Relaxed structures from a DFT study of the aqueous cleavage of the Si-N bond of SiF3-NHSiH3 (a cluster model of silicon nitride) by water (helped by H2SO4); 3 further explicit waters, its parts already together

They can include metastable forms and fragments. Learned potentials proposed many of the starting structures.

The reactants' complex (3 F, 14 H, 1 N, 8 O, 1 S and 2 Si atoms, singlet), relaxed in B3LYP-D4 in a continuum of water:
29
pbc="F F F"
F -2.476 0.484 1.841
Si -2.818 1.095 0.408
F -2.752 2.673 0.619
F -4.356 0.746 0.168
N -1.908 0.526 -0.861
Si -2.326 -0.51 -2.208
O 0.704 -0.318 2.496
O 1.016 1.111 -1.168
S 1.744 -0.119 -1.459
O 2.113 0.079 -3.011
O 3.01 -0.243 -0.747
O 0.916 -1.317 -1.383
O 3.178 -0.766 1.981
O 0.286 1.95 1.369
O -0.33 -2.097 0.973
H -0.91 0.778 -0.849
H -1.45 -0.149 -3.344
H -2.152 -1.946 -1.886
H -3.747 -0.273 -2.552
H 1.709 -0.486 2.359
H 0.224 -1.018 1.913
H 0.675 1.812 0.478
H 2.614 -0.687 -3.351
H 3.205 -0.577 1.015
H 3.79 -0.132 2.387
H 0.515 0.604 2.087
H 0.776 2.69 1.761
H -1.293 -2.044 0.87
H 0.043 -1.864 0.093

The products' complex (3 F, 14 H, 1 N, 8 O, 1 S and 2 Si atoms, singlet), relaxed in B3LYP-D4 in a continuum of water:
29
pbc="F F F"
F -1.252 -3.127 0.25
Si -1.064 -1.584 0.847
F -0.159 -1.058 -0.448
F -2.123 -1.837 2.116
N 0.629 1.46 -1.563
Si 1.436 0.161 -2.58
O -1.047 0.257 1.412
O 2.575 -0.764 1.306
S 2.534 0.739 1.786
O 1.315 1.332 1.169
O 2.434 0.739 3.237
O 3.748 1.325 1.251
O 0.356 -1.914 1.764
O -2.568 -1.065 -0.176
O -2.234 1.112 -1.593
H 0.829 2.408 -1.906
H 2.197 0.908 -3.602
H 0.36 -0.639 -3.188
H 2.326 -0.6 -1.693
H -1.415 0.409 2.299
H 0.939 1.43 -0.564
H -3.416 -1.033 0.298
H -0.144 0.702 1.378
H 1.687 -1.25 1.514
H 0.211 -2.162 2.688
H -0.41 1.358 -1.554
H -2.483 -0.218 -0.72
H -2.699 1.882 -1.224
H -2.564 1.029 -2.503

An intermediate (3 F, 14 H, 1 N, 8 O, 1 S and 2 Si atoms, singlet), relaxed in B3LYP-D4 in a continuum of water:
29
pbc="F F F"
F 1.42 1.811 0.775
Si 0.765 0.349 1.218
F -0.009 -1.103 1.509
F 1.998 -0.013 2.271
N -0.219 1.209 2.632
Si -1.447 0.232 3.552
O -1.296 -1.112 -1.649
O -0.207 2.26 -2.024
S 0.567 1.549 -3.053
O -0.391 0.42 -3.636
O 1.722 0.853 -2.464
O 0.902 2.357 -4.202
O -0.673 0.751 0.102
O 1.643 -0.43 -0.182
O 0.778 -2.78 -1.013
H 0.471 1.591 3.292
H -2.041 1.155 4.542
H -0.729 -0.866 4.223
H -2.463 -0.229 2.59
H -0.663 -1.851 -1.48
H -2.172 -1.509 -1.774
H 1.712 0.092 -1.04
H -0.745 -0.184 -2.911
H -0.513 1.454 -0.594
H -1.055 -0.025 -0.409
H -0.68 2.041 2.241
H 1.367 -1.363 -0.435
H 0.66 -3.48 -0.351
H 1.3 -3.18 -1.728

An intermediate (3 F, 14 H, 1 N, 8 O, 1 S and 2 Si atoms, singlet), relaxed in B3LYP-D4 in a continuum of water:
29
pbc="F F F"
F -2.032 0.153 0.318
Si -0.981 -0.758 1.277
F -2.134 -1.102 2.43
F -1.279 -2.175 0.467
N -0.583 0.849 2.281
Si 0.719 1.99 1.73
O 0.28 -1.625 2.385
O 2.425 -0.05 -0.979
S 1.565 -1.097 -0.433
O 1.038 -1.99 -1.461
O 2.203 -1.842 0.668
O 0.373 -0.322 0.21
O 0.965 1.93 -2.275
O -1.384 0.959 -2.134
O -0.981 -1.309 -3.156
H -1.467 1.368 2.356
H 2.01 1.287 1.803
H 0.69 3.103 2.707
H 0.365 2.479 0.39
H -0.257 -1.635 -2.567
H 1.128 -1.865 1.899
H -0.036 -2.408 2.868
H -0.384 0.565 3.249
H -0.441 1.392 -2.171
H 1.242 1.969 -3.205
H -1.603 0.77 -1.187
H -1.281 0.022 -2.588
H 1.56 1.268 -1.85
H -1.721 -1.925 -3.031

An intermediate (3 F, 14 H, 1 N, 8 O, 1 S and 2 Si atoms, singlet), relaxed in B3LYP-D4 in a continuum of water:
29
pbc="F F F"
F -0.405 2.202 1.147
Si -0.835 0.603 1.593
F -1.351 -0.962 1.93
F -1.703 1.194 2.834
N 0.836 0.144 1.752
Si 1.377 -1.257 2.672
O -2.206 -1.644 -1.027
O 0.994 1.63 -2.32
S 0.01 2.712 -2.189
O 0.476 3.6 -0.945
O -1.322 2.199 -1.837
O 0.018 3.629 -3.302
O -1.644 0.477 0.079
O 1.609 -0.391 -0.823
O 0.336 -2.53 -1.535
H 1.47 0.944 1.83
H 0.724 -1.355 3.999
H 2.838 -1.087 2.863
H 1.125 -2.497 1.904
H -1.335 -2.068 -1.227
H -2.683 -2.265 -0.453
H 1.326 0.394 -1.4
H 0.253 3.137 -0.099
H -1.537 1.178 -0.641
H -1.921 -0.472 -0.363
H 1.317 -0.2 0.136
H 1.119 -1.23 -1.136
H 0.615 -3.284 -0.988
H 0.5 -2.802 -2.454

An intermediate (3 F, 14 H, 1 N, 8 O, 1 S and 2 Si atoms, singlet), relaxed in B3LYP-D4 in a continuum of water:
29
pbc="F F F"
F -0.301 0.634 3.12
Si -0.532 -0.615 2.122
F -1.835 -1.56 1.963
F 0.141 -1.667 3.219
N 0.794 -0.92 0.91
Si 2.352 -1.722 1.439
O -0.861 1.574 -2.869
O 1.633 1.48 -0.245
S 1.044 2.822 -0.176
O 0.676 3.237 -1.651
O 1.955 3.852 0.274
O -0.223 2.802 0.585
O -1.355 0.544 1.011
O -0.384 -2.449 -1.17
O -2.072 -0.329 -1.279
H 0.383 -1.497 0.128
H 3.239 -1.606 0.265
H 2.048 -3.128 1.753
H 2.866 -0.956 2.587
H -1.333 0.908 -2.314
H -1.557 2.053 -3.346
H 1.044 -0.017 0.435
H 0.046 2.561 -2.101
H -1.72 0.198 0.116
H -0.934 1.458 0.851
H -0.719 -3.32 -0.901
H 0.184 -2.619 -1.94
H -1.571 -1.18 -1.358
H -3.008 -0.538 -1.426

An intermediate (3 F, 14 H, 1 N, 8 O, 1 S and 2 Si atoms, singlet), relaxed in B3LYP-D4 in a continuum of water:
29
pbc="F F F"
F 0.158 2.327 1.149
Si -0.281 0.761 1.538
F -0.555 -0.884 1.804
F -0.933 1.186 3.024
N 1.456 0.574 2.436
Si 1.925 -1.047 3.089
O -0.765 -1.6 -3.161
O -2.035 2.46 -1.319
S -1.273 1.894 -2.561
O -1.926 0.604 -2.891
O 0.126 1.674 -2.164
O -1.434 2.888 -3.6
O -1.764 0.948 0.653
O 0.663 0.232 -0.013
O 0.412 -2.265 -0.974
H 2.18 0.902 1.785
H 3.261 -0.878 3.706
H 2.003 -1.99 1.96
H 0.938 -1.433 4.111
H -0.283 -1.879 -2.3
H -0.102 -1.539 -3.873
H 0.503 0.793 -0.825
H -1.205 -0.659 -3.036
H -1.939 1.825 -0.483
H -2.306 0.149 0.588
H 1.467 1.264 3.197
H 0.564 -0.717 -0.294
H -0.121 -2.878 -0.439
H 1.267 -2.71 -1.107

An intermediate (3 F, 14 H, 1 N, 8 O, 1 S and 2 Si atoms, singlet), relaxed in B3LYP-D4 in a continuum of water:
29
pbc="F F F"
F 1.323 1.146 -1.702
Si 1.495 -0.211 -0.715
F 0.729 -1.138 -1.81
F 3.113 -0.145 -0.858
N 1.716 -1.801 0.371
Si 2.422 -1.614 2.033
O 0.709 0.477 0.562
O -2.391 -0.954 -0.322
S -2.067 -1.573 0.975
O -3.233 -1.996 1.721
O -1.442 -0.411 1.874
O -1.033 -2.595 0.834
O -2.29 1.521 -1.077
O -0.939 1.527 -3.225
O -0.591 2.847 0.42
H 0.777 -2.237 0.466
H 3.075 -2.896 2.369
H 3.401 -0.513 1.995
H 1.301 -1.328 2.945
H -0.224 3.626 -0.03
H -0.6 -0.075 1.453
H 0.374 1.403 0.458
H 2.268 -2.479 -0.17
H -1.698 2.054 -0.455
H -2.334 0.57 -0.73
H -1.13 0.783 -3.818
H -0.046 1.352 -2.863
H -1.792 1.497 -1.988
H -0.894 3.162 1.288
